Relaxed crystal structures

BaGa2Sb2 (Pnma), relaxed in r2SCAN+rVV10:
{"group": "Pnma", "cell": {"a": 25.543, "b": 4.437, "c": 10.262}, "sites": [["Ba", "4c", 0.0382, 0.25, 0.2198], ["Ba", "4c", 0.2926, 0.25, 0.9492], ["Ga", "4c", 0.0349, 0.25, 0.6036], ["Ga", "4c", 0.0791, 0.25, 0.8214], ["Ga", "4c", 0.2848, 0.25, 0.2972], ["Ga", "4c", 0.3181, 0.25, 0.5314], ["Sb", "4c", 0.171, 0.25, 0.6995], ["Sb", "4c", 0.1857, 0.25, 0.1854], ["Sb", "4c", 0.4212, 0.25, 0.4725], ["Sb", "4c", 0.4302, 0.25, 0.9797]]}
